Relaxed surfaces of LiTa2Se4 (Pmma)

Miller indices refer to the conventional cell with roughly a = 13.5 Å, b = 3.5 Å, c = 6.0 Å. A slab's termination, or an adsorbate's site, needn't be the most stable one. Unless it was free, the lattice is the bulk crystal's, which may come from another functional.

A (100) slab (8 Li, 32 Se and 16 Ta atoms), relaxed in r2SCAN:
56
Lattice="6.9627 0 0 0 12.0637 0 0 0 28.5171" pbc="T T F"
Li 0 6.01 7.852
Li 3.481 12.042 7.852
Se 3.481 3.984 9.116
Se 0 10.016 9.116
Se 1.714 0.986 9.239
Se 5.249 0.986 9.239
Se 0 3.948 9.213
Se 1.767 7.018 9.239
Se 5.195 7.018 9.239
Se 3.481 9.98 9.213
Ta 1.831 3.056 10.86
Ta 5.131 3.056 10.86
Ta 3.481 5.866 10.858
Ta 0 5.964 10.872
Ta 1.65 9.088 10.86
Ta 5.313 9.088 10.86
Ta 0 11.898 10.858
Ta 3.481 11.996 10.872
Se 1.727 0.988 12.479
Se 5.236 0.988 12.479
Se 0 3.947 12.495
Se 1.754 7.02 12.479
Se 5.208 7.02 12.479
Se 3.481 9.978 12.495
Se 3.481 3.965 12.601
Se 0 9.997 12.601
Li 0 5.965 14.23
Li 3.481 11.997 14.23
Li 0 0.067 14.287
Li 3.481 6.098 14.287
Se 3.481 2.067 15.916
Se 0 8.099 15.916
Se 0 2.085 16.022
Se 1.727 5.044 16.038
Se 5.236 5.044 16.038
Se 3.481 8.117 16.022
Se 1.754 11.076 16.038
Se 5.208 11.076 16.038
Ta 0 0.068 17.645
Ta 3.481 6.1 17.645
Ta 3.481 0.166 17.659
Ta 1.831 2.976 17.657
Ta 5.131 2.976 17.657
Ta 0 6.198 17.659
Ta 1.65 9.008 17.657
Ta 5.313 9.008 17.657
Se 0 2.084 19.305
Se 1.714 5.045 19.279
Se 5.249 5.045 19.279
Se 3.481 8.116 19.305
Se 1.767 11.077 19.279
Se 5.195 11.077 19.279
Se 3.481 2.048 19.401
Se 0 8.08 19.401
Li 0 0.021 20.665
Li 3.481 6.053 20.665

A (411) slab (20 Li, 80 Se and 40 Ta atoms), relaxed in r2SCAN:
140
Lattice="13.9288 0 0 -6.9679 18.1903 0 0 0 27.7436" pbc="T T F"
Se 1.738 2.83 7.458
Se 8.702 2.83 7.459
Se -1.73 4.639 8.345
Se 5.234 4.639 8.345
Se -5.242 14.511 8.424
Se 1.722 14.511 8.423
Se 1.749 10.797 8.944
Se 8.713 10.797 8.944
Se -1.739 11.249 8.882
Se 5.226 11.249 8.882
Ta 3.2 3.547 9.344
Ta 10.164 3.547 9.344
Li -1.708 8.725 9.302
Li 5.256 8.725 9.302
Ta 0.295 3.559 9.398
Ta 7.26 3.559 9.398
Li -5.096 17.176 9.472
Li 1.868 17.176 9.472
Ta -3.805 12.769 9.658
Ta 0.321 12.752 9.678
Ta 3.16 12.769 9.658
Ta 7.285 12.751 9.678
Se -0.036 1.028 9.786
Se 3.555 1.035 9.806
Se 6.928 1.028 9.786
Se 10.52 1.035 9.806
Se 1.749 5.603 9.768
Se 8.713 5.603 9.768
Se -1.743 13.528 11.148
Se 5.221 13.528 11.148
Se -0.008 8.89 11.201
Se 3.51 8.909 11.199
Se 6.957 8.89 11.201
Se 10.475 8.909 11.199
Ta 1.73 1.657 11.61
Ta 8.695 1.657 11.61
Li 3.368 6.239 11.65
Li 10.332 6.239 11.65
Ta -1.694 10.841 11.568
Ta 1.72 10.813 11.581
Ta 5.27 10.841 11.568
Ta 8.684 10.813 11.581
Ta 5.263 1.582 11.72
Ta 12.228 1.582 11.72
Se 1.776 13.399 11.667
Se 8.74 13.399 11.667
Li 0.005 15.35 11.793
Li 6.969 15.35 11.793
Se 3.548 3.535 11.935
Se 10.512 3.535 11.935
Se -0.038 3.557 11.953
Se 6.927 3.557 11.953
Se -1.757 17.234 12.05
Se 5.207 17.234 12.05
Se -5.21 17.268 12.08
Se 1.755 17.268 12.08
Se -1.722 6.812 13.44
Se 5.243 6.812 13.441
Se -3.452 11.28 13.417
Se 3.513 11.28 13.417
Se 1.718 6.859 13.513
Se 8.682 6.859 13.513
Se -0.012 11.3 13.463
Se 6.952 11.3 13.463
Ta 3.537 8.718 13.841
Ta 10.501 8.718 13.841
Ta -0.055 8.753 13.813
Ta 6.91 8.753 13.813
Li 1.744 4.196 13.872
Li 8.708 4.196 13.872
Li -1.74 13.291 13.872
Li 5.224 13.291 13.872
Ta -3.426 17.83 13.931
Ta 3.539 17.829 13.931
Ta -0.053 17.864 13.903
Ta 6.912 17.864 13.903
Se 1.769 1.533 14.231
Se 8.734 1.533 14.23
Se 5.209 1.581 14.303
Se 12.174 1.581 14.303
Se -3.468 15.283 14.281
Se -0.029 15.302 14.326
Se 3.496 15.283 14.281
Se 6.936 15.302 14.326
Se -1.723 9.348 15.693
Se 1.729 9.315 15.664
Se 5.241 9.348 15.693
Se 8.694 9.315 15.664
Se 3.525 4.835 15.79
Se 10.49 4.835 15.79
Se -0.06 4.857 15.809
Se 6.904 4.857 15.809
Ta -1.776 6.81 16.024
Ta 5.189 6.81 16.024
Li -3.486 11.233 15.951
Li 3.479 11.233 15.951
Li 0.12 2.153 16.094
Li 7.084 2.153 16.094
Ta 1.757 6.735 16.134
Ta 8.722 6.735 16.134
Se 1.708 13.184 16.077
Se 8.673 13.184 16.077
Ta -1.786 15.742 16.175
Ta 5.179 15.742 16.175
Ta -5.2 15.769 16.163
Ta 1.764 15.769 16.163
Se -3.473 17.692 16.543
Se -0.027 17.673 16.545
Se 3.492 17.692 16.543
Se 6.938 17.673 16.545
Se -1.737 13.055 16.596
Se 5.227 13.055 16.596
Se -0.068 7.357 17.938
Se 6.897 7.357 17.938
Se 1.738 2.789 17.976
Se 8.703 2.789 17.976
Se 3.524 7.365 17.958
Se 10.488 7.365 17.958
Ta -3.801 13.831 18.065
Ta 0.324 13.813 18.086
Ta 3.163 13.831 18.066
Ta 7.289 13.813 18.086
Ta 3.192 4.833 18.346
Ta 10.156 4.833 18.346
Li 1.616 9.406 18.271
Li 8.58 9.406 18.271
Ta 0.288 4.846 18.399
Ta 7.252 4.845 18.399
Li -1.772 17.857 18.442
Li 5.192 17.857 18.442
Se -5.229 15.786 18.8
Se 1.735 15.786 18.8
Se -1.742 15.333 18.862
Se 5.223 15.333 18.862
Se 1.762 12.071 19.32
Se 8.726 12.071 19.32
Se 5.218 3.753 19.399
Se 12.182 3.753 19.399
Se 1.75 5.562 20.285
Se 8.714 5.562 20.285

A (201) slab (8 Li, 32 Se and 16 Ta atoms), relaxed in r2SCAN:
56
Lattice="3.4813 0 0 0 18.1923 0 0 0 32.7368" pbc="T T F"
Se 1.741 13.888 7.359
Se 0 18.066 7.759
Ta 0 15.627 8.007
Se 1.741 6.621 8.436
Se 0 10.214 9.133
Li 0 12.869 9.489
Ta 1.741 17.529 9.703
Se 1.741 1.954 9.935
Ta 1.741 8.492 9.904
Li 0 5.659 10.051
Se 0 15.626 10.412
Se 1.741 12.395 11.456
Se 0 7.808 11.658
Ta 0 1.442 11.782
Ta 0 10.474 11.828
Se 0 4.036 12.173
Se 1.741 17.772 12.289
Se 1.741 10.014 13.715
Se 0 14.47 13.767
Ta 1.741 3.541 14.069
Ta 1.741 12.578 14.083
Li 0 17.142 14.23
Li 0 8.1 14.302
Se 0 1.647 14.393
Se 1.741 6.079 14.524
Se 0 11.966 15.9
Se 1.741 16.439 16.097
Ta 0 5.467 16.378
Ta 0 14.518 16.381
Se 1.741 3.546 16.662
Se 0 8.019 16.859
Se 1.741 13.906 18.235
Se 0 0.145 18.366
Li 0 2.843 18.53
Li 0 11.885 18.457
Ta 1.741 7.406 18.676
Ta 1.741 16.443 18.69
Se 0 5.515 18.992
Se 1.741 9.971 19.044
Se 1.741 2.213 20.47
Se 0 15.948 20.586
Ta 0 9.512 20.931
Ta 0 0.35 20.977
Se 0 12.177 21.101
Se 1.741 7.59 21.303
Se 0 4.359 22.347
Li 0 14.326 22.708
Se 1.741 18.031 22.824
Ta 1.741 11.493 22.855
Ta 1.741 2.456 23.056
Li 0 7.115 23.269
Se 0 9.771 23.626
Se 1.741 13.364 24.323
Ta 0 4.358 24.752
Se 0 1.919 25
Se 1.741 6.096 25.401

A (302) slab (20 Li, 80 Se and 40 Ta atoms), relaxed in r2SCAN with the first 46 atoms held:
140
Lattice="3.4813 0 0 0 65.3958 0 0 0 27.4599" pbc="T T F"
Ta 0 9.429 11.722
Se 0 27.787 11.678
Ta 0 42.127 11.722
Se 0 60.485 11.678
Se 1.741 11.394 11.761
Se 1.741 44.092 11.761
Ta 1.741 25.881 11.877
Ta 1.741 58.579 11.877
Li 0 30.365 12.474
Li 0 63.063 12.474
Ta 1.741 2.151 13.071
Ta 1.741 34.849 13.071
Se 1.741 16.638 13.187
Ta 0 18.603 13.226
Se 1.741 49.336 13.187
Ta 0 51.301 13.226
Se 0 0.246 13.27
Se 0 32.944 13.27
Se 1.741 8.704 13.549
Se 1.741 41.402 13.549
Se 0 24.959 13.556
Se 0 57.657 13.556
Li 0 6.676 13.73
Li 0 39.374 13.73
Se 1.741 4.649 13.911
Se 0 21.091 13.904
Se 1.741 37.347 13.911
Se 0 53.789 13.904
Se 0 13.107 14.19
Ta 0 27.447 14.234
Se 0 45.805 14.19
Ta 0 60.145 14.234
Se 1.741 29.412 14.273
Se 1.741 62.11 14.273
Ta 1.741 11.201 14.389
Ta 1.741 43.899 14.389
Li 0 15.685 14.986
Li 0 48.383 14.986
Ta 1.741 20.169 15.583
Ta 1.741 52.867 15.583
Se 1.741 1.958 15.699
Ta 0 3.923 15.738
Se 1.741 34.656 15.699
Ta 0 36.621 15.738
Se 0 18.264 15.782
Se 0 50.962 15.782
Se 0 31.032 6.811
Se 0 62.925 7.258
Se 1.741 23.12 7.737
Se 1.741 55.853 7.749
Se 1.741 13.49 7.803
Se 1.741 38.809 7.841
Se 1.741 46.199 7.802
Se 1.741 6.092 7.853
Ta 1.741 31.875 8.339
Ta 1.741 64.318 8.467
Ta 0 15.128 8.658
Ta 0 47.838 8.656
Se 1.741 1.351 8.811
Se 0 17.592 8.792
Se 0 50.302 8.795
Se 1.741 34.248 8.863
Se 0 9.604 9.035
Se 0 42.309 9.035
Li 0 60.915 8.999
Se 1.741 26.128 9.239
Se 1.741 58.905 9.204
Li 0 4.942 9.346
Ta 0 24.178 9.278
Li 0 37.65 9.322
Ta 0 56.928 9.271
Ta 1.741 7.778 9.541
Ta 1.741 40.485 9.541
Li 0 12.18 9.867
Li 0 44.887 9.871
Ta 0 0.484 10.639
Ta 1.741 16.766 10.606
Ta 0 33.262 10.648
Ta 1.741 49.47 10.605
Se 1.741 31.226 10.699
Se 1.741 63.869 10.843
Se 0 14.8 11.046
Se 0 47.507 11.044
Se 1.741 23.344 11.081
Se 1.741 56.085 11.053
Se 0 6.828 11.169
Se 0 39.527 11.164
Se 0 2.994 11.324
Li 0 21.27 11.314
Li 0 53.981 11.321
Se 1.741 19.308 11.357
Se 0 35.747 11.37
Se 1.741 52.017 11.364
Se 0 10.305 16.091
Li 0 24.781 16.145
Se 1.741 26.742 16.103
Se 0 43.056 16.136
Li 0 57.465 16.138
Se 1.741 59.429 16.096
Se 0 6.523 16.296
Se 0 39.222 16.291
Se 1.741 22.707 16.378
Se 0 31.251 16.414
Se 1.741 55.361 16.407
Se 0 63.94 16.416
Se 1.741 47.577 16.617
Ta 0 12.791 16.812
Se 1.741 14.827 16.759
Ta 0 45.566 16.821
Ta 1.741 29.285 16.854
Ta 1.741 61.976 16.855
Li 0 1.163 17.589
Li 0 33.87 17.592
Ta 1.741 5.566 17.919
Ta 1.741 38.272 17.919
Li 0 8.401 18.137
Li 0 41.108 18.114
Se 1.741 19.924 18.221
Ta 0 21.874 18.181
Ta 0 54.518 18.189
Se 1.741 52.541 18.255
Se 0 3.742 18.425
Se 0 36.446 18.425
Li 0 50.531 18.461
Se 1.741 11.808 18.598
Se 1.741 44.7 18.649
Se 0 28.458 18.668
Se 0 61.144 18.665
Ta 0 30.922 18.802
Ta 0 63.609 18.804
Ta 1.741 47.129 18.993
Ta 1.741 14.182 19.12
Se 1.741 7.242 19.619
Se 1.741 39.958 19.607
Se 1.741 22.932 19.722
Se 1.741 32.561 19.657
Se 1.741 55.593 19.712
Se 1.741 65.248 19.658
Se 0 48.522 20.202
Se 0 15.03 20.645

A (101) slab (16 Li, 64 Se and 32 Ta atoms), relaxed in r2SCAN with the first 44 atoms held:
112
Lattice="6.9627 0 0 0 29.7865 0 0 0 25.93" pbc="T T F"
Se 0 1.068 11.591
Se 3.481 1.068 11.591
Ta 0 10.381 11.613
Ta 3.481 10.381 11.613
Se 0 15.961 11.591
Se 3.481 15.961 11.591
Ta 0 25.274 11.613
Ta 3.481 25.274 11.613
Ta 1.741 2.98 11.716
Ta 5.222 2.98 11.716
Ta 1.741 17.873 11.716
Ta 5.222 17.873 11.716
Se 1.741 12.312 11.983
Se 5.222 12.312 11.983
Se 1.741 27.205 11.983
Se 5.222 27.205 11.983
Se 1.741 5.3 12.965
Se 5.222 5.3 12.965
Se 1.741 20.193 12.965
Se 5.222 20.193 12.965
Li 0 7.329 13.128
Li 3.481 7.329 13.128
Li 0 22.222 13.128
Li 3.481 22.222 13.128
Se 1.741 9.358 13.292
Se 5.222 9.358 13.292
Se 1.741 24.251 13.292
Se 5.222 24.251 13.292
Se 1.741 2.346 14.273
Se 5.222 2.346 14.273
Se 1.741 17.239 14.273
Se 5.222 17.239 14.273
Ta 1.741 11.678 14.541
Ta 5.222 11.678 14.541
Ta 1.741 26.571 14.541
Ta 5.222 26.571 14.541
Ta 0 4.277 14.643
Ta 3.481 4.277 14.643
Ta 0 19.17 14.643
Ta 3.481 19.17 14.643
Se 0 13.59 14.666
Se 3.481 13.59 14.666
Se 0 28.483 14.666
Se 3.481 28.483 14.666
Se 1.741 7.847 7.18
Se 5.222 7.757 7.216
Se 5.222 22.65 7.216
Se 1.741 22.74 7.18
Se 1.741 3.015 7.457
Se 1.741 17.908 7.457
Se 5.222 0.997 7.809
Se 5.222 15.891 7.809
Li 0.045 6.385 8.414
Li 3.437 6.385 8.414
Li 0.045 21.278 8.414
Li 3.437 21.278 8.414
Se 1.741 14.603 8.793
Se 1.741 29.496 8.793
Se 3.492 11.016 9.007
Se 6.952 11.016 9.007
Se 3.492 25.909 9.007
Se 6.952 25.909 9.007
Ta 0.257 1.798 9.11
Ta 3.224 1.798 9.11
Ta 0.257 16.691 9.11
Ta 3.224 16.691 9.11
Ta 1.741 9.147 9.174
Ta 5.222 9.118 9.177
Ta 1.741 24.041 9.174
Ta 5.222 24.011 9.177
Se 3.513 4.12 10.152
Se 6.931 4.12 10.152
Se 3.513 19.014 10.152
Se 6.931 19.014 10.152
Li 0.102 13.497 10.424
Li 3.379 13.497 10.424
Li 0.102 28.391 10.424
Li 3.379 28.391 10.424
Se 0.005 7.907 10.612
Se 3.476 7.907 10.612
Se 0.005 22.8 10.612
Se 3.476 22.8 10.612
Se 3.514 6.714 15.788
Se 6.93 6.714 15.788
Se 3.514 21.607 15.787
Se 6.93 21.607 15.787
Li 0.115 1.132 15.887
Li 3.367 1.132 15.887
Li 0.114 16.025 15.887
Li 3.367 16.025 15.887
Se 0.009 10.498 16.14
Se 3.472 10.498 16.14
Se 0.009 25.391 16.14
Se 3.472 25.391 16.14
Ta 1.741 5.202 16.795
Ta 1.741 20.095 16.795
Ta 0.192 12.818 16.992
Ta 3.29 12.818 16.992
Ta 0.191 27.711 16.992
Ta 3.29 27.711 16.992
Se 3.52 3.434 17.218
Se 6.924 3.434 17.218
Ta 5.222 5.39 17.205
Se 3.52 18.327 17.218
Se 6.924 18.327 17.218
Ta 5.222 20.283 17.205
Se 1.741 14.681 17.769
Se 1.741 29.573 17.769
Se 5.222 13.238 18.529
Se 5.222 28.127 18.53
Se 5.222 6.321 19.31
Se 5.222 21.215 19.31

A (403) slab (12 Li, 48 Se and 24 Ta atoms), relaxed in r2SCAN with the first 34 atoms held:
84
Lattice="3.4813 0 0 0 47.4443 0 0 0 25.4294" pbc="T T F"
Se 0 0.807 10.917
Se 0 12.677 10.912
Se 0 20.665 11.05
Ta 1.741 22.578 10.951
Ta 1.741 46.338 11.016
Se 0 8.796 11.055
Ta 0 15.125 11.721
Li 0 3.34 11.849
Li 0 27.062 11.849
Se 1.741 29.096 11.775
Se 1.741 37.039 11.834
Se 1.741 17.086 11.864
Se 1.741 25.028 11.923
Ta 0 38.999 11.977
Se 0 33.459 12.649
Se 0 45.329 12.644
Ta 1.741 7.786 12.683
Ta 1.741 31.546 12.747
Se 0 5.873 12.781
Se 0 41.448 12.786
Ta 0 0.333 13.452
Se 1.741 14.304 13.507
Se 1.741 2.293 13.595
Li 0 12.27 13.58
Se 1.741 22.246 13.566
Li 0 35.992 13.58
Se 1.741 10.236 13.654
Ta 0 24.207 13.708
Se 0 18.667 14.38
Se 0 30.536 14.375
Ta 1.741 40.438 14.414
Ta 1.741 16.754 14.478
Se 0 26.655 14.517
Se 0 38.525 14.512
Se 1.741 43.831 6.729
Se 1.741 20.068 7.333
Se 0 30.622 7.338
Se 0 12.462 7.677
Ta 1.741 28.847 7.927
Se 0 36.184 8.31
Ta 0 44.805 8.326
Se 1.741 7.192 8.416
Se 1.741 46.748 8.402
Li 0 9.07 8.498
Ta 0 21.23 8.674
Se 0 15.555 9.11
Se 0 27.403 9.123
Ta 1.741 13.585 9.214
Se 0 23.616 9.245
Ta 1.741 37.585 9.505
Li 0 33.959 9.869
Ta 0 29.978 9.964
Se 1.741 4.38 10.079
Se 1.741 31.967 10.144
Se 1.741 39.976 10.129
Se 1.741 43.875 10.079
Ta 0 6.314 10.193
Li 0 17.992 10.219
Li 0 41.935 10.298
Li 0 44.842 15.132
Li 0 21.34 15.211
Ta 0 33.018 15.236
Se 1.741 7.365 15.285
Se 1.741 42.902 15.35
Se 1.741 46.8 15.301
Se 1.741 34.952 15.35
Ta 0 9.354 15.466
Li 0 5.373 15.56
Ta 1.741 1.747 15.925
Se 0 15.716 16.184
Ta 1.741 25.747 16.215
Se 0 11.929 16.306
Se 0 23.777 16.32
Ta 0 18.102 16.756
Li 0 30.262 16.931
Se 1.741 32.14 17.013
Se 1.741 40.029 17.028
Se 0 3.149 17.12
Ta 0 41.972 17.103
Ta 1.741 10.485 17.502
Se 0 26.87 17.752
Se 0 8.71 18.091
Se 1.741 19.264 18.096
Se 1.741 42.946 18.699

A (102) slab (16 Li, 64 Se and 32 Ta atoms), relaxed in r2SCAN with the first 34 atoms held:
112
Lattice="3.4813 0 0 0 55.7883 0 0 0 26.6783" pbc="T T F"
Ta 0 11.308 11.276
Ta 0 39.202 11.276
Li 0 7.952 11.867
Li 0 35.846 11.867
Ta 0 4.596 12.458
Ta 0 32.49 12.458
Ta 1.741 18.583 12.639
Ta 1.741 46.477 12.639
Se 0 13.385 12.805
Se 1.741 27.242 12.778
Se 0 41.279 12.805
Se 1.741 55.136 12.778
Se 0 20.432 13.14
Se 0 48.327 13.14
Se 1.741 6.415 13.202
Se 1.741 34.309 13.202
Li 0 1.304 13.339
Li 0 29.199 13.339
Se 0 10.07 13.539
Se 1.741 24.088 13.476
Se 0 37.965 13.539
Se 1.741 51.982 13.476
Se 1.741 3.261 13.9
Se 0 17.118 13.874
Se 1.741 31.155 13.9
Se 0 45.012 13.874
Ta 1.741 11.92 14.039
Ta 1.741 39.814 14.039
Ta 0 25.907 14.221
Ta 0 53.801 14.221
Li 0 22.551 14.811
Li 0 50.445 14.811
Ta 0 19.195 15.402
Ta 0 47.089 15.402
Se 0 10.383 6.849
Se 0 38.283 6.853
Se 1.741 50.988 7.322
Se 1.741 23.113 7.358
Se 1.741 2.914 7.615
Se 1.741 17.617 7.734
Se 1.741 45.516 7.733
Se 0 31.436 7.783
Li 0 1.382 8.613
Ta 1.741 10.746 8.565
Ta 1.741 38.641 8.565
Ta 0 24.382 8.728
Ta 0 52.265 8.671
Li 0 21.314 8.781
Li 0 49.215 8.797
Ta 0 17.976 9.578
Ta 1.741 31.849 9.6
Ta 0 45.873 9.577
Se 0 54.53 9.715
Ta 1.741 3.857 9.812
Se 0 26.62 9.756
Se 1.741 12.821 9.856
Se 1.741 40.716 9.856
Se 0 5.732 10.032
Se 0 33.733 10.162
Se 1.741 19.824 10.261
Se 1.741 47.72 10.264
Se 1.741 9.375 10.586
Li 0 14.639 10.619
Se 1.741 37.277 10.589
Li 0 42.535 10.62
Se 0 23.192 10.824
Se 0 51.127 10.803
Se 0 30.39 10.912
Se 0 2.379 10.992
Se 1.741 16.563 10.954
Se 1.741 44.459 10.952
Ta 1.741 25.184 11.14
Ta 1.741 53.097 11.119
Ta 1.741 5.319 15.538
Ta 1.741 33.194 15.559
Se 1.741 13.939 15.724
Se 0 28.123 15.686
Se 1.741 41.832 15.726
Se 0 0.113 15.767
Se 0 7.31 15.854
Se 0 35.164 15.875
Li 0 15.862 16.059
Se 1.741 21.127 16.092
Li 0 43.755 16.058
Se 1.741 49.014 16.089
Se 1.741 10.679 16.417
Se 1.741 38.572 16.415
Se 0 52.558 16.516
Se 0 24.77 16.646
Se 1.741 17.681 16.822
Se 1.741 45.575 16.823
Se 0 3.883 16.923
Ta 1.741 26.646 16.866
Se 0 31.761 16.964
Ta 0 12.527 17.101
Ta 0 40.418 17.102
Ta 1.741 54.442 17.079
Li 0 9.19 17.898
Li 0 37.076 17.881
Ta 0 6.121 17.951
Ta 0 34.026 18.007
Ta 1.741 19.756 18.113
Li 0 29.119 18.066
Ta 1.741 47.65 18.113
Se 1.741 12.885 18.944
Se 1.741 40.777 18.945
Se 0 54.855 18.896
Se 1.741 27.587 19.063
Se 1.741 7.391 19.32
Se 1.741 35.304 19.356
Se 0 20.122 19.829
Se 0 48.011 19.824

A (001) slab (4 Li, 16 Se and 8 Ta atoms), relaxed in r2SCAN:
28
Lattice="3.4813 0 0 0 13.6171 0 0 0 26.8894" pbc="T T F"
Ta 1.741 3.404 7.886
Se 0 1.568 8.235
Se 0 5.241 8.235
Se 1.741 8.597 9.4
Se 1.741 11.829 9.4
Ta 0 3.404 10.236
Li 0 6.965 10.416
Li 0 13.461 10.416
Ta 0 10.213 10.482
Se 1.741 1.777 11.382
Se 1.741 5.032 11.382
Se 0 8.561 12.506
Se 0 11.864 12.506
Ta 1.741 3.404 13.42
Ta 1.741 10.213 13.468
Se 0 1.753 14.383
Se 0 5.056 14.383
Se 1.741 8.585 15.507
Se 1.741 11.84 15.507
Ta 0 3.404 16.407
Li 0 0.157 16.473
Li 0 6.652 16.473
Ta 0 10.213 16.653
Se 1.741 1.789 17.489
Se 1.741 5.02 17.489
Se 0 8.376 18.654
Se 0 12.049 18.654
Ta 1.741 10.213 19.003
